Relaxed structures from a DFT study of these cases:
- a (110) superlattice of perovskite SrTiO3 and CaHfO3; 1 and 1 cation planes in turn, stress-free
- perovskite CaHfO3; stress-free

They can include metastable forms, forms that only their symmetry keeps from distorting, and reference structures, such as a clean host or a free molecule. Many lattices were held, and may come from another functional. Learned potentials proposed many of the starting structures, and made any amorphous part.

A crystal, started in the perovskite structure (CaHfSrTiO6), relaxed in PBEsol with the lattice free:
{"group": "Ccc2", "cell": {"a": 11.069, "b": 11.085, "c": 8.064}, "sites": [["Ca", "4c", 0.25, 0.25, 0.4369], ["Ca", "4c", 0.25, 0.25, 0.9998], ["Hf", "8d", 0.2494, 0.0052, 0.7471], ["O", "8d", 0.0437, 0.2513, 0.5132], ["O", "8d", 0.1001, 0.11, 0.7899], ["O", "8d", 0.1036, 0.3896, 0.2244], ["O", "8d", 0.1356, 0.3564, 0.8097], ["O", "8d", 0.1405, 0.1475, 0.2087], ["O", "8d", 0.248, 0.0425, 0.5003], ["Sr", "4a", 0, 0, 0.0184], ["Sr", "4b", 0, 0.5, 0.4784], ["Ti", "8d", 0.0073, 0.2519, 0.7299]]}

A crystal, started in the perovskite structure (CaHfSrTiO6), relaxed in r2SCAN+rVV10 with the lattice free:
{"group": "Ccc2", "cell": {"a": 11.089, "b": 11.105, "c": 8.058}, "sites": [["Ca", "4c", 0.25, 0.25, 0.4391], ["Ca", "4c", 0.25, 0.25, 0.9996], ["Hf", "8d", 0.2495, 0.0049, 0.7474], ["O", "8d", 0.0429, 0.251, 0.5128], ["O", "8d", 0.1014, 0.1108, 0.7898], ["O", "8d", 0.1045, 0.3887, 0.224], ["O", "8d", 0.1353, 0.3568, 0.8077], ["O", "8d", 0.1398, 0.1466, 0.2094], ["O", "8d", 0.2484, 0.0419, 0.5004], ["Sr", "4a", 0, 0, 0.0178], ["Sr", "4b", 0, 0.5, 0.4796], ["Ti", "8d", 0.0071, 0.2517, 0.7304]]}

A crystal, started in the perovskite structure (CaHfSrTiO6), relaxed in LDA with the lattice free:
{"group": "Ccc2", "cell": {"a": 10.97, "b": 10.988, "c": 7.975}, "sites": [["Ca", "4c", 0.25, 0.25, 0.0002], ["Ca", "4c", 0.25, 0.25, 0.4356], ["Hf", "8d", 0.2494, 0.0055, 0.7473], ["O", "8d", 0.044, 0.2512, 0.5117], ["O", "8d", 0.0993, 0.1094, 0.7907], ["O", "8d", 0.1032, 0.39, 0.2238], ["O", "8d", 0.1356, 0.356, 0.8111], ["O", "8d", 0.141, 0.148, 0.2077], ["O", "8d", 0.2478, 0.0439, 0.5], ["Sr", "4a", 0, 0, 0.02], ["Sr", "4b", 0, 0.5, 0.4784], ["Ti", "8d", 0.007, 0.2519, 0.7308]]}
